Relaxed structures from a DFT study of an O vacancy holding one H in amorphous In-Ga-Zn oxide (In:Ga:Zn = 1:3:6)

They can include metastable forms and reference structures, such as a clean host or a free molecule. Learned potentials proposed many of the starting structures, and made any amorphous part.

A periodic cell (Ga21HIn7O83Zn42, charge -1), relaxed in HSE06:
154
Lattice="12.4841 0 0 0 12.4841 0 0 0 12.4841" pbc="T T T"
O 6.912 2.974 0.01
Zn 1.15 5.165 0.141
Ga 3.62 7.513 0.051
O 0.414 10.801 0.448
Zn 11.391 3.727 0.495
Zn 6.235 4.698 0.505
O 9.718 2.732 0.767
Zn 2.249 11.469 0.842
O 2.5 6.199 1.041
O 1.513 0.793 1.073
O 8.072 0.247 1.258
O 11.152 0.439 1.259
In 10.755 6.958 1.316
O 9.153 5.617 1.367
O 0.246 8.14 1.414
O 4.769 1.31 1.454
Zn 6.643 1.74 1.523
O 0.682 3.791 1.518
O 6.151 10.275 1.481
Zn 3.863 3.062 1.666
O 4.522 7.618 1.659
Ga 9.587 1.231 1.857
O 5.246 4.524 2.15
O 10.212 8.795 2.154
Ga 0.222 0.354 2.313
Ga 5.697 8.769 2.402
Zn 3.918 5.901 2.453
Zn 1.253 6.852 2.475
Zn 7.315 11.392 2.628
Zn 8.917 4.286 2.686
O 2.716 11.384 2.714
O 7.251 7.952 2.837
Zn 4.128 0.106 2.872
O 7.717 2.614 2.894
O 11.885 6.491 3.128
In 12.082 9.253 3.05
Ga 1.254 3.263 3.178
Ga 8.828 8.826 3.312
O 3.073 3.188 3.442
O 12.161 11.37 3.415
O 0.344 1.708 3.539
O 5.968 12.392 3.499
O 10.573 3.767 3.595
O 9.747 0.846 3.664
Zn 6.317 3.868 3.703
O 8.628 10.589 3.742
O 2.711 6.588 3.849
O 4.964 9.213 4.012
Ga 11.577 5.119 4.242
O 1.452 9.066 4.222
Zn 1.663 11.058 4.223
O 7.816 4.96 4.316
Zn 11.133 2.103 4.391
Zn 7.286 6.76 4.382
Zn 3.25 8.459 4.437
Zn 10.289 11.454 4.371
Zn 8.195 1.698 4.543
O 0.815 4.476 4.6
O 8.992 7.632 4.697
O 3.847 0.835 4.959
O 11.353 8.984 5.011
Ga 5.522 0.099 5.232
O 5.629 2.992 5.235
Ga 3.75 2.748 5.261
Ga 1.895 5.87 5.363
Ga 10.475 7.548 5.702
O 10.738 5.644 5.842
O 7.162 0.65 5.905
H 1.504 1.556 5.926
In 5.838 9.278 5.872
Zn 8.882 4.778 5.96
Zn 0.561 8.915 6.04
O 6.457 7.205 6.124
O 1.433 11.248 6.082
O 11.272 1.692 6.21
O 8.695 2.844 6.152
O 0.632 6.895 6.239
O 10.217 11.335 6.342
Zn 2.514 0.314 6.432
O 3.957 8.363 6.37
O 5.083 11.186 6.356
O 3.204 5.525 6.56
Zn 6.783 2.551 6.727
Zn 4.738 6.56 6.919
O 7.563 9.705 6.939
Zn 12.162 11.723 6.868
Zn 0.466 2.123 7.043
In 8.199 11.699 7.049
Ga 9.915 2.068 7.344
Zn 2.842 3.782 7.324
Zn 12.167 5.664 7.388
O 9.93 7.91 7.424
In 7.902 7.502 7.667
Zn 10.257 9.771 7.662
O 12.229 9.795 7.691
O 0.807 3.92 7.808
O 8.479 5.428 7.818
Zn 3.197 9.015 7.922
O 3.718 0.52 7.986
O 0.203 0.546 8.206
O 9.113 0.694 8.225
Ga 4.911 11.605 8.174
O 6.695 2.743 8.587
O 10.534 3.196 8.641
O 5.507 6.063 8.645
O 6.678 11.871 8.652
Zn 5.622 4.22 8.848
O 1.798 8.114 8.804
O 4.237 10.146 9.033
Ga 9.565 4.69 9.082
O 3.73 3.479 9.159
O 11.269 5.64 9.206
Ga 0.525 9.369 9.269
O 9.416 10.467 9.351
Ga 3.628 1.635 9.455
O 7.257 8.285 9.467
Zn 7.382 10.197 9.533
Zn 6.878 1.129 9.661
In 12.468 3.877 9.725
Zn 10.056 12.403 9.675
Ga 0.826 0.045 9.819
O 1.468 10.805 9.94
Zn 2.21 6.923 10.205
O 5.056 1.067 10.434
O 2.096 1.226 10.432
In 5.794 7.179 10.414
O 1.48 5.18 10.634
O 11.936 8.69 10.611
Zn 3.174 10.125 10.699
O 11.666 12.446 10.695
O 9.032 4.356 10.823
Zn 11.324 6.764 10.798
Zn 3.31 4.387 10.908
Zn 9.926 9.309 10.93
O 8.483 1.053 10.973
O 3.937 6.289 11.087
O 6.942 11.009 11.342
O 12.316 2.893 11.45
O 2.324 8.496 11.609
O 4.959 8.744 11.615
O 9.767 7.552 11.717
Ga 8.578 2.817 11.754
O 6.722 6.025 11.811
Zn 8.6 6.024 12.019
Zn 4.262 0.978 12.128
O 9.8 10.938 12.095
Ga 8.294 11.99 12.052
Zn 1.443 2.175 12.229
Zn 0.578 9.014 12.25
O 3.871 11.345 12.162
O 3.274 3.04 12.301
Ga 5.492 10.372 12.274
O 11.744 5.678 12.415
Ga 11.455 11.739 12.363

A periodic cell (Ga21HIn7O83Zn42, charge +1), relaxed in r2SCAN:
154
Lattice="12.4841 0 0 0 12.4841 0 0 0 12.4841" pbc="T T T"
O 2.82 3.425 0.006
O 6.858 2.957 0.05
Ga 3.575 7.488 0.087
Zn 1.208 4.829 0.162
O 0.473 10.841 0.249
Zn 11.164 4.011 0.634
Zn 6.189 4.674 0.586
O 9.66 2.685 0.772
Zn 2.252 11.444 0.77
O 2.457 6.135 1.002
O 11.205 0.417 1.143
O 1.551 0.798 1.118
O 8.065 0.218 1.225
In 10.849 7.025 1.244
O 9.5 5.366 1.287
O 4.694 1.31 1.372
O 0.31 8.165 1.442
O 6.197 10.2 1.481
Zn 6.598 1.718 1.572
Zn 3.753 3.017 1.647
O 4.464 7.584 1.701
Ga 9.64 1.141 1.77
O 0.337 4.135 1.832
O 5.151 4.442 2.196
O 10.229 8.783 2.186
Ga 0.204 0.295 2.289
Zn 3.854 5.843 2.434
Zn 1.154 6.621 2.363
Ga 5.703 8.699 2.401
O 2.779 11.207 2.6
Zn 7.348 11.351 2.591
Zn 8.782 4.242 2.719
Zn 4.123 0.009 2.76
O 7.264 7.848 2.79
O 7.486 2.65 3.005
In 12.139 9.159 3.142
Ga 1.102 3.239 3.198
O 11.856 6.565 3.219
Ga 8.808 8.783 3.302
O 12.14 11.309 3.348
O 2.919 3.111 3.426
O 5.978 12.386 3.397
O 0.259 1.648 3.542
O 9.718 0.815 3.597
O 10.402 3.749 3.727
O 8.601 10.549 3.765
Zn 6.076 3.811 3.884
O 2.664 6.484 3.876
O 4.972 9.133 4.021
Ga 11.496 5.101 4.211
Zn 1.757 11.079 4.154
Zn 10.309 11.396 4.279
Zn 11.053 2.066 4.407
O 7.669 4.902 4.355
Zn 7.236 6.726 4.39
Zn 3.244 8.376 4.401
O 1.494 9.095 4.367
Zn 8.189 1.666 4.508
O 0.697 4.382 4.718
O 8.923 7.636 4.742
O 3.805 0.651 4.816
O 11.368 8.968 5.084
Ga 5.488 12.456 5.14
Ga 3.321 2.419 5.179
Ga 1.81 5.777 5.341
O 5.112 3.216 5.496
Ga 10.439 7.543 5.696
O 10.701 5.659 5.848
O 7.062 0.675 5.856
Zn 8.846 4.732 5.941
In 5.855 9.216 5.874
O 1.354 11.554 5.889
O 8.7 2.784 6.131
Zn 0.585 8.889 6.117
O 11.467 1.701 6.234
H 3.886 4.51 6.159
O 6.476 7.16 6.168
O 5.072 11.116 6.337
O 10.245 11.406 6.256
O 0.772 6.846 6.38
O 3.943 8.236 6.378
O 3.296 5.218 6.531
Zn 6.655 2.519 6.641
Zn 2.483 0.331 6.664
Zn 0.824 2.379 6.674
Zn 12.132 12.015 6.697
O 7.582 9.693 6.945
Zn 4.791 6.595 7.014
In 8.22 11.711 6.982
Ga 10 2.073 7.305
Zn 12.034 5.738 7.409
O 10.022 7.939 7.454
Zn 10.362 9.83 7.569
O 12.318 9.952 7.637
In 7.986 7.537 7.659
O 0.653 4.003 7.763
O 8.42 5.415 7.797
Zn 3.244 9.012 7.917
O 3.88 0.579 7.984
O 0.753 0.711 7.956
O 9.176 0.688 8.162
Ga 4.987 11.587 8.152
Zn 2.454 4.499 8.282
O 6.762 2.731 8.512
O 6.748 11.867 8.62
O 10.481 3.176 8.685
O 5.372 6.006 8.722
Zn 5.744 4.206 8.833
O 1.809 8.172 8.783
O 4.309 10.13 9.014
Ga 9.477 4.677 9.086
O 3.844 3.496 9.248
O 11.163 5.656 9.211
Ga 0.55 9.453 9.233
O 9.441 10.445 9.262
Ga 3.724 1.654 9.484
O 7.281 8.238 9.481
Zn 7.416 10.159 9.476
Zn 6.972 1.13 9.581
Zn 10.035 12.352 9.647
Ga 0.961 0.097 9.658
In 12.32 3.872 9.735
O 1.57 10.859 9.865
O 1.668 5.144 10.043
Zn 2.21 6.983 10.215
O 5.173 1.114 10.447
O 11.761 0.094 10.493
O 2.187 1.243 10.462
In 5.837 7.13 10.479
O 11.937 8.76 10.56
Zn 11.357 6.833 10.738
Zn 3.214 10.072 10.669
O 8.986 4.341 10.841
O 8.49 1.058 10.932
Zn 9.932 9.305 10.861
Zn 3.376 4.441 10.984
O 3.951 6.288 11.137
O 6.971 10.962 11.306
O 12.429 3.19 11.636
O 2.314 8.483 11.591
O 4.95 8.69 11.618
O 9.784 7.562 11.737
Ga 8.517 2.796 11.769
O 9.869 11.025 11.912
O 6.764 6.033 11.957
Ga 8.3 11.99 12.003
Zn 4.509 0.662 12.102
Zn 8.652 5.991 12.054
O 3.935 11.257 12.144
Zn 1.407 2.026 12.154
Zn 0.562 8.992 12.241
Ga 11.54 11.806 12.171
O 11.964 5.831 12.305
Ga 5.566 10.268 12.267

A periodic cell (Ga21HIn7O83Zn42, charge +1), relaxed in HSE06:
154
Lattice="12.4841 0 0 0 12.4841 0 0 0 12.4841" pbc="T T T"
O 6.859 2.969 0.035
O 2.777 3.461 0.02
Ga 3.585 7.499 0.087
O 0.47 10.853 0.235
Zn 1.21 4.862 0.264
Zn 11.167 3.97 0.596
Zn 6.191 4.681 0.577
O 9.645 2.669 0.765
Zn 2.241 11.459 0.783
O 2.457 6.176 1.043
O 11.194 0.411 1.149
O 1.521 0.807 1.103
O 8.058 0.221 1.217
In 10.887 6.99 1.25
O 9.514 5.36 1.285
O 4.699 1.319 1.37
O 0.309 8.2 1.448
O 6.187 10.196 1.478
Zn 6.604 1.739 1.555
Zn 3.749 3.021 1.637
O 4.458 7.611 1.706
Ga 9.63 1.134 1.767
O 0.309 4.018 1.809
O 5.147 4.449 2.187
O 10.232 8.74 2.163
Ga 0.194 0.302 2.286
Zn 3.873 5.866 2.435
Zn 1.229 6.771 2.436
Ga 5.699 8.709 2.413
O 2.767 11.254 2.61
Zn 7.335 11.355 2.578
Zn 8.799 4.245 2.731
Zn 4.124 0.039 2.784
O 7.252 7.843 2.779
O 7.48 2.654 3.005
In 12.104 9.188 3.122
Ga 1.103 3.208 3.201
O 11.895 6.54 3.187
Ga 8.802 8.77 3.258
O 12.131 11.31 3.341
O 2.916 3.085 3.421
O 5.974 12.368 3.416
O 9.712 0.823 3.592
O 0.265 1.623 3.565
O 8.617 10.534 3.705
O 10.406 3.757 3.755
Zn 6.079 3.82 3.88
O 2.704 6.493 3.908
O 4.993 9.132 4.043
Ga 11.52 5.102 4.198
Zn 1.737 11.056 4.151
O 1.489 9.069 4.328
Zn 10.284 11.403 4.281
Zn 11.055 2.062 4.407
O 7.669 4.911 4.352
Zn 7.242 6.736 4.394
Zn 3.26 8.389 4.442
Zn 8.184 1.668 4.506
O 0.717 4.387 4.695
O 8.927 7.641 4.705
O 3.823 0.658 4.845
O 11.373 8.946 5.059
Ga 3.326 2.424 5.184
Ga 5.494 12.446 5.154
Ga 1.831 5.759 5.345
O 5.108 3.234 5.497
Ga 10.419 7.547 5.677
O 10.716 5.675 5.824
O 7.066 0.668 5.861
Zn 8.861 4.727 5.931
In 5.869 9.223 5.89
O 1.374 11.508 5.904
O 8.695 2.781 6.133
Zn 0.577 8.858 6.091
O 11.455 1.696 6.236
H 3.911 4.502 6.156
O 6.491 7.176 6.178
O 10.236 11.398 6.255
O 0.799 6.827 6.381
O 3.969 8.246 6.402
O 5.081 11.113 6.353
O 3.319 5.205 6.526
Zn 6.657 2.517 6.644
Zn 2.494 0.308 6.659
Zn 0.802 2.366 6.687
Zn 12.148 11.978 6.7
O 7.589 9.714 6.94
Zn 4.809 6.592 7.02
In 8.221 11.722 6.996
Ga 9.997 2.074 7.304
Zn 12.032 5.727 7.392
O 9.996 7.939 7.426
Zn 10.35 9.823 7.571
O 12.307 9.922 7.628
In 7.983 7.53 7.669
O 0.644 3.998 7.763
O 8.437 5.424 7.79
O 0.759 0.692 7.948
Zn 3.264 9.035 7.93
O 3.877 0.57 8
O 9.191 0.682 8.159
Ga 4.995 11.594 8.163
Zn 2.449 4.493 8.264
O 6.735 2.729 8.512
O 6.751 11.871 8.628
O 10.481 3.192 8.665
O 5.366 6.001 8.737
O 1.829 8.189 8.785
Zn 5.702 4.189 8.859
O 4.314 10.151 9.034
Ga 9.479 4.68 9.082
O 11.161 5.661 9.206
Ga 0.552 9.448 9.22
O 3.818 3.484 9.26
O 9.44 10.433 9.273
Ga 3.708 1.645 9.491
O 7.251 8.233 9.462
Zn 7.42 10.154 9.481
Zn 6.947 1.137 9.592
Ga 0.953 0.101 9.656
In 12.317 3.895 9.724
Zn 10.028 12.342 9.653
O 1.555 10.861 9.851
O 1.663 5.166 10.004
Zn 2.224 6.995 10.215
O 11.758 0.089 10.489
O 5.153 1.126 10.463
O 2.175 1.238 10.466
In 5.836 7.119 10.484
O 11.953 8.753 10.553
Zn 11.367 6.827 10.743
Zn 3.195 10.091 10.669
O 8.982 4.339 10.831
O 8.474 1.058 10.934
Zn 9.957 9.307 10.882
Zn 3.321 4.449 10.975
O 3.949 6.284 11.155
O 6.971 10.953 11.316
O 12.371 3.156 11.583
O 2.325 8.491 11.596
O 4.965 8.673 11.622
O 9.806 7.555 11.741
Ga 8.516 2.797 11.761
O 9.869 11.041 11.909
O 6.774 6.042 11.953
Ga 8.294 11.991 12
Zn 4.495 0.64 12.109
Zn 8.662 5.996 12.063
Zn 1.372 2.056 12.15
Zn 0.571 9.006 12.235
O 3.935 11.242 12.153
Ga 11.54 11.82 12.169
O 11.987 5.823 12.308
Ga 5.565 10.252 12.265

A periodic cell (Ga21HIn7O83Zn42, charge +1), relaxed in r2SCAN:
154
Lattice="12.4841 0 0 0 12.4841 0 0 0 12.4841" pbc="T T T"
Ga 3.629 7.565 0.07
Zn 1.064 5.396 0.246
Zn 11.41 3.577 0.48
Zn 6.273 4.743 0.491
O 0.387 10.725 0.519
Zn 2.213 11.435 0.727
O 9.717 2.658 0.795
O 1.526 0.769 0.936
O 2.487 6.296 1.098
O 0.03 7.949 1.107
In 10.677 6.907 1.237
O 8.076 0.227 1.315
O 11.298 0.395 1.336
O 9.118 5.525 1.252
O 4.776 1.286 1.429
O 0.701 3.762 1.41
Zn 6.65 1.753 1.46
Zn 3.961 3.094 1.638
O 4.624 7.567 1.619
O 5.988 10.382 1.578
Ga 9.694 1.116 1.862
O 5.278 4.561 2.128
O 10.152 8.808 2.119
Ga 0.496 0.214 2.419
Zn 3.925 5.935 2.479
Zn 1.293 7.105 2.513
Ga 5.611 8.813 2.47
Zn 8.963 4.15 2.564
Zn 4.001 0.035 2.695
Zn 7.133 11.507 2.735
O 7.218 8.05 2.842
In 12.074 9.29 2.797
O 2.315 11.749 2.833
O 7.617 2.6 2.909
O 11.891 6.415 3.005
Ga 1.219 3.223 3.08
O 1.623 8.919 3.277
Ga 8.776 8.961 3.275
O 3.067 3.217 3.379
O 12.166 11.306 3.533
O 0.432 1.652 3.577
O 10.572 3.659 3.576
O 5.659 12.392 3.605
O 9.759 0.856 3.696
Zn 6.394 3.981 3.671
O 8.552 10.717 3.734
O 2.796 6.455 3.976
Ga 11.538 5.081 4.141
O 4.815 9.206 4.054
O 7.965 4.993 4.209
Zn 7.4 6.776 4.285
Zn 1.672 10.707 4.314
Zn 10.299 11.466 4.308
Zn 11.212 2.033 4.418
Zn 8.138 1.639 4.492
O 0.719 4.325 4.54
Zn 3.102 8.38 4.589
O 8.999 7.822 4.711
O 11.693 8.805 4.919
Ga 3.82 2.985 5.076
O 5.609 3.301 5.291
Ga 1.911 5.559 5.301
Ga 5.293 0.146 5.351
O 3.712 1.176 5.48
Ga 10.541 7.588 5.575
H 1.137 12.136 5.746
O 10.771 5.68 5.77
O 7.027 0.68 5.885
Zn 8.904 4.784 5.9
In 5.778 9.167 5.865
O 2.205 9.729 5.907
O 8.662 2.825 6.055
O 6.639 7.105 6.078
O 3.102 4.369 6.161
Zn 0.617 8.697 6.229
O 11.312 1.529 6.288
O 10.168 11.34 6.278
O 0.919 6.675 6.367
O 4.095 7.932 6.436
O 4.992 11.126 6.361
Zn 2.343 0.271 6.697
Zn 6.75 2.577 6.689
Zn 12.044 12.017 6.759
O 7.537 9.66 6.864
Zn 5.065 6.432 6.992
In 8.115 11.655 6.973
Ga 9.762 1.979 7.26
Zn 12.075 5.755 7.4
O 10.135 7.964 7.36
Zn 12.434 2.431 7.595
In 8.088 7.583 7.563
Zn 3.067 9.079 7.596
O 12.29 10.117 7.631
O 8.485 5.427 7.744
Zn 10.342 9.851 7.652
Zn 2.613 4.123 7.992
O 3.674 0.401 8.114
O 0.703 0.696 8.073
O 0.72 4.094 8.075
O 9.066 0.613 8.214
Ga 4.888 11.479 8.197
O 10.561 3.171 8.412
O 6.805 2.654 8.569
O 5.29 5.845 8.727
O 1.726 8.188 8.729
O 6.657 11.782 8.652
O 4.204 9.966 8.927
Zn 5.764 4.092 8.977
Ga 9.544 4.621 8.987
O 11.153 5.708 9.165
Ga 0.536 9.52 9.207
O 3.796 3.431 9.278
O 9.39 10.431 9.326
O 7.247 8.226 9.362
Ga 3.7 1.573 9.538
Zn 7.379 10.133 9.55
Zn 6.923 1.028 9.652
Zn 9.976 12.339 9.739
Ga 0.927 0.118 9.832
O 1.526 10.867 9.975
In 12.376 4.231 10.099
Zn 2.245 7.059 10.157
In 5.781 7.182 10.364
O 5.15 1.05 10.497
O 11.887 8.786 10.494
O 2.211 1.203 10.568
Zn 3.241 10.07 10.619
O 11.717 12.426 10.587
O 9.116 4.239 10.743
O 1.594 5.299 10.679
Zn 11.254 6.91 10.713
Zn 9.915 9.354 10.943
O 8.517 0.992 10.974
Zn 3.392 4.483 11.057
O 3.95 6.361 11.106
O 12.276 2.726 11.397
O 6.987 10.94 11.382
O 6.756 5.863 11.592
O 2.339 8.544 11.596
O 4.989 8.766 11.603
Ga 8.599 2.762 11.742
O 9.711 7.566 11.696
Zn 8.625 5.936 11.874
Zn 4.173 0.946 12.122
O 11.689 5.504 12.135
Zn 0.547 9.006 12.132
O 9.875 11.011 12.051
Ga 8.301 11.959 12.113
O 3.855 11.323 12.159
Zn 1.471 2.268 12.253
O 3.325 3.07 12.321
Ga 5.497 10.378 12.306
Ga 11.549 11.815 12.338
O 6.944 2.993 12.477

A periodic cell (Ga21HIn7O83Zn42, charge +1), relaxed in HSE06:
154
Lattice="12.4841 0 0 0 12.4841 0 0 0 12.4841" pbc="T T T"
Ga 3.634 7.568 0.065
Zn 1.075 5.38 0.25
Zn 11.4 3.597 0.467
Zn 6.276 4.739 0.507
O 0.409 10.76 0.461
Zn 2.217 11.454 0.729
O 9.723 2.64 0.776
O 1.542 0.79 0.962
O 2.488 6.302 1.097
O 0.036 7.975 1.123
In 10.704 6.914 1.231
O 8.079 0.233 1.306
O 11.303 0.389 1.329
O 9.181 5.51 1.259
O 4.785 1.299 1.431
O 0.685 3.765 1.415
Zn 6.662 1.765 1.454
Zn 3.951 3.096 1.631
O 4.605 7.588 1.623
O 5.996 10.36 1.57
Ga 9.702 1.11 1.847
O 5.263 4.561 2.134
O 10.167 8.793 2.119
Ga 0.492 0.201 2.417
Zn 3.926 5.951 2.477
Zn 1.312 7.112 2.51
Ga 5.623 8.803 2.471
Zn 8.96 4.17 2.598
Zn 3.99 0.065 2.701
Zn 7.127 11.501 2.718
O 7.226 8.029 2.821
In 12.068 9.251 2.844
O 2.313 11.744 2.829
O 7.611 2.617 2.909
O 11.904 6.42 2.998
Ga 1.206 3.206 3.071
Ga 8.773 8.95 3.244
O 1.62 8.907 3.299
O 3.049 3.183 3.371
O 12.155 11.281 3.514
O 0.417 1.641 3.569
O 10.566 3.673 3.604
O 5.651 12.372 3.599
O 9.757 0.859 3.678
Zn 6.381 3.978 3.682
O 8.554 10.702 3.693
O 2.818 6.449 3.997
Ga 11.545 5.094 4.134
O 4.856 9.172 4.07
O 7.941 5.004 4.223
Zn 7.408 6.795 4.304
Zn 1.668 10.694 4.306
Zn 10.281 11.464 4.294
Zn 11.208 2.034 4.417
Zn 8.146 1.646 4.48
O 0.718 4.327 4.515
Zn 3.124 8.377 4.605
O 9.011 7.834 4.688
O 11.703 8.778 4.942
Ga 3.804 2.957 5.06
Ga 5.298 0.13 5.34
O 5.585 3.284 5.286
Ga 1.915 5.538 5.291
O 3.714 1.149 5.46
Ga 10.525 7.588 5.584
H 1.124 12.127 5.734
O 10.775 5.689 5.762
O 7.031 0.663 5.867
Zn 8.905 4.782 5.903
In 5.794 9.177 5.883
O 2.209 9.716 5.907
O 8.648 2.823 6.051
O 3.064 4.314 6.147
O 6.666 7.128 6.101
Zn 0.632 8.669 6.243
O 11.293 1.529 6.288
O 10.153 11.339 6.268
O 0.94 6.641 6.378
O 5 11.126 6.365
O 4.131 7.954 6.47
Zn 2.345 0.27 6.693
Zn 6.739 2.554 6.672
Zn 12.035 12.007 6.751
O 7.541 9.676 6.876
Zn 5.107 6.473 7.043
In 8.11 11.661 6.976
Ga 9.744 1.977 7.251
Zn 12.076 5.722 7.388
O 10.112 7.969 7.358
Zn 12.397 2.411 7.625
In 8.09 7.584 7.592
Zn 3.076 9.095 7.606
Zn 10.334 9.855 7.647
O 12.28 10.107 7.637
O 8.503 5.436 7.749
Zn 2.588 4.096 7.973
O 3.682 0.419 8.107
O 0.702 0.686 8.061
O 0.701 4.073 8.094
O 9.066 0.607 8.201
Ga 4.887 11.495 8.193
O 10.537 3.164 8.404
O 6.777 2.643 8.548
O 1.729 8.194 8.726
O 6.652 11.789 8.65
O 5.331 5.845 8.758
O 4.194 10.002 8.935
Zn 5.735 4.071 8.98
Ga 9.547 4.618 8.992
O 11.154 5.699 9.167
Ga 0.534 9.515 9.204
O 3.775 3.429 9.27
O 9.388 10.427 9.331
O 7.227 8.228 9.36
Ga 3.687 1.574 9.54
Zn 7.377 10.138 9.548
Zn 6.907 1.033 9.649
Zn 9.962 12.337 9.74
Ga 0.918 0.112 9.818
O 1.515 10.868 9.96
In 12.391 4.261 10.109
Zn 2.26 7.077 10.164
In 5.802 7.175 10.395
O 5.136 1.072 10.499
O 11.896 8.785 10.496
O 2.196 1.197 10.553
Zn 3.23 10.091 10.622
O 11.71 12.45 10.575
O 9.098 4.241 10.739
O 1.598 5.318 10.675
Zn 11.251 6.918 10.706
O 8.503 0.995 10.972
Zn 3.38 4.487 11.046
Zn 9.931 9.364 10.955
O 3.961 6.362 11.111
O 12.279 2.756 11.387
O 6.986 10.941 11.388
O 2.348 8.55 11.598
O 4.996 8.76 11.603
Ga 8.6 2.761 11.74
O 6.771 5.913 11.661
O 9.721 7.572 11.701
Zn 8.642 5.938 11.9
O 9.875 11.033 12.043
Zn 4.181 0.95 12.129
O 11.704 5.522 12.127
Zn 0.555 9.018 12.141
Ga 8.296 11.965 12.107
Zn 1.461 2.258 12.245
O 3.867 11.324 12.164
O 3.311 3.078 12.314
Ga 5.499 10.367 12.306
Ga 11.552 11.831 12.321
O 6.948 3.002 12.471

A periodic cell (Ga21HIn7O83Zn42, charge +1), relaxed in r2SCAN:
154
Lattice="12.4841 0 0 0 12.4841 0 0 0 12.4841" pbc="T T T"
Zn 1.105 5.191 0.144
Ga 3.617 7.547 0.082
Zn 6.179 4.664 0.332
O 0.445 10.901 0.293
Zn 11.356 3.702 0.465
Zn 2.247 11.559 0.697
O 9.679 2.766 0.847
O 2.468 6.196 1.038
O 11.138 0.478 1.194
O 1.531 0.841 1.154
O 8.062 0.195 1.317
O 9.115 5.654 1.321
In 10.734 6.983 1.258
O 0.234 8.155 1.376
O 4.835 1.148 1.456
Zn 6.655 1.734 1.506
O 0.648 3.752 1.46
O 5.868 10.476 1.604
Zn 3.902 2.892 1.695
O 4.465 7.613 1.725
Ga 9.573 1.225 1.895
O 5.231 4.474 1.997
O 10.185 8.802 2.17
Ga 0.176 0.322 2.291
Zn 3.902 5.817 2.389
Zn 1.236 6.833 2.446
Ga 5.587 8.834 2.44
O 2.774 11.119 2.519
Zn 4.402 11.985 2.497
Zn 8.994 4.235 2.558
O 7.183 8.056 2.794
Zn 7.262 11.481 2.756
O 7.747 2.56 2.873
Ga 1.178 3.179 3.103
O 11.89 6.461 3.09
In 12.077 9.223 3.051
Ga 8.775 8.887 3.29
O 3.02 3.251 3.392
O 12.12 11.331 3.355
Zn 6.443 3.997 3.479
O 0.329 1.631 3.589
O 10.547 3.711 3.619
O 9.728 0.835 3.711
O 5.832 12.373 3.68
O 8.594 10.64 3.781
O 2.718 6.44 3.852
O 4.833 9.238 4.053
Zn 1.755 11.04 4.08
O 7.933 5.013 4.202
Ga 11.531 5.102 4.213
Zn 7.268 6.767 4.276
O 1.463 9.048 4.257
Zn 10.299 11.454 4.337
Zn 11.125 2.071 4.433
Zn 3.202 8.303 4.429
Zn 8.102 1.662 4.546
O 0.715 4.314 4.577
O 8.879 7.747 4.732
Ga 3.876 3.042 5.045
O 5.665 3.254 5.021
O 11.392 8.925 5.019
Ga 1.9 5.583 5.277
Ga 5.3 0.218 5.371
O 3.747 1.259 5.541
Ga 10.392 7.569 5.661
O 10.742 5.701 5.813
O 1.357 11.574 5.803
Zn 8.859 4.811 5.921
In 5.736 9.251 5.886
O 7.02 0.725 5.971
O 6.451 7.16 6.05
Zn 0.594 8.75 6.023
O 8.588 2.857 6.139
O 3.24 4.546 6.143
O 11.267 1.607 6.28
O 0.91 6.738 6.29
O 10.209 11.361 6.323
O 3.909 8.07 6.374
O 4.912 11.182 6.386
Zn 2.485 0.221 6.737
Zn 6.686 2.66 6.68
Zn 12.145 11.829 6.679
Zn 4.855 6.396 6.857
O 7.482 9.698 6.891
In 8.132 11.678 7.009
Ga 9.795 2.048 7.31
Zn 0.143 2.344 7.36
Zn 12.112 5.869 7.43
O 9.968 7.952 7.416
H 5.331 2.844 7.516
In 7.94 7.535 7.587
Zn 10.345 9.812 7.627
O 12.337 9.832 7.572
O 8.348 5.426 7.749
O 0.757 4.002 7.939
O 0.71 0.608 7.965
Zn 2.654 4.153 7.971
Zn 3.252 8.77 7.978
O 3.685 0.37 8.223
O 9.023 0.68 8.225
Ga 4.921 11.495 8.244
O 10.417 3.275 8.528
O 5.156 5.841 8.62
O 6.68 11.842 8.692
Zn 5.696 4.008 8.788
O 1.755 8.019 8.821
O 4.305 9.953 9.027
O 7.37 3.06 9.091
Ga 8.87 4.22 9.062
O 11.416 5.841 9.169
Ga 0.539 9.371 9.204
O 3.744 3.434 9.331
O 9.388 10.435 9.288
O 7.126 8.238 9.356
Zn 7.052 1.161 9.625
Ga 3.663 1.582 9.591
Zn 7.372 10.133 9.55
Ga 0.927 0.044 9.721
Zn 9.959 12.35 9.692
O 1.546 10.797 9.801
In 12.179 4.081 9.887
Zn 2.123 6.89 10.296
In 5.707 7.105 10.324
O 5.237 1.188 10.423
O 2.131 1.157 10.548
O 11.708 12.456 10.475
O 11.925 8.789 10.576
O 1.523 5.101 10.663
Zn 11.252 6.86 10.73
Zn 3.177 10.095 10.658
O 9.23 4.293 10.89
Zn 9.943 9.343 10.898
O 8.583 0.993 11.023
Zn 3.356 4.381 11.088
O 3.923 6.276 11.16
O 12.253 2.812 11.438
O 7.002 10.899 11.402
O 6.776 5.847 11.538
O 2.32 8.51 11.604
O 9.74 7.601 11.719
O 5.009 8.687 11.686
Ga 8.589 2.788 11.772
Zn 8.625 5.996 11.943
O 9.868 10.987 12.007
O 3.903 11.378 12.045
Zn 4.414 0.99 12.097
Ga 8.311 11.951 12.107
Zn 1.427 2.176 12.231
Zn 0.563 9.068 12.226
Ga 11.495 11.855 12.221
O 3.327 2.929 12.34
O 11.714 5.663 12.34
Ga 5.482 10.356 12.27
O 6.911 2.922 12.478
